Relaxed crystal structures

Ga2GeO5 (Pnnm), relaxed in HSE06:
{"group": "Pnnm", "cell": {"a": 8.13, "b": 8.296, "c": 5.845}, "sites": [["Ga", "4e", 0, 0, 0.2436], ["Ga", "4g", 0.1303, 0.3599, 0], ["Ge", "4g", 0.2459, 0.7504, 0], ["O", "4g", 0.0725, 0.1368, 0], ["O", "4g", 0.1, 0.5982, 0], ["O", "4g", 0.4294, 0.6367, 0], ["O", "8h", 0.2295, 0.872, 0.2437]]}

SrZrGeO5 (C2/c), relaxed in HSE06:
{"group": "C2/c", "cell": {"a": 7.013, "b": 9.34, "c": 7.544, "beta": 113.6}, "sites": [["Sr", "4e", 0, 0.3296, 0.25], ["Zr", "4a", 0, 0, 0], ["Ge", "4e", 0, 0.6817, 0.25], ["O", "4e", 0, 0.074, 0.25], ["O", "8f", 0.0991, 0.2107, 0.6147], ["O", "8f", 0.1853, 0.4354, 0.9095]]}

Sc2GeO5 (C2/c), relaxed in HSE06:
{"group": "C2/c", "cell": {"a": 13.928, "b": 6.54, "c": 10.159, "beta": 120.31}, "sites": [["Sc", "8f", 0.5484, 0.7509, 0.4985], ["Sc", "8f", 0.1387, 0.3822, 0.8485], ["Ge", "8f", 0.3179, 0.6026, 0.1885], ["O", "8f", 0.4252, 0.5371, 0.3699], ["O", "8f", 0.3683, 0.8047, 0.1278], ["O", "8f", 0.1984, 0.6654, 0.194], ["O", "8f", 0.2967, 0.4085, 0.0609], ["O", "8f", 0.0102, 0.4014, 0.8883]]}
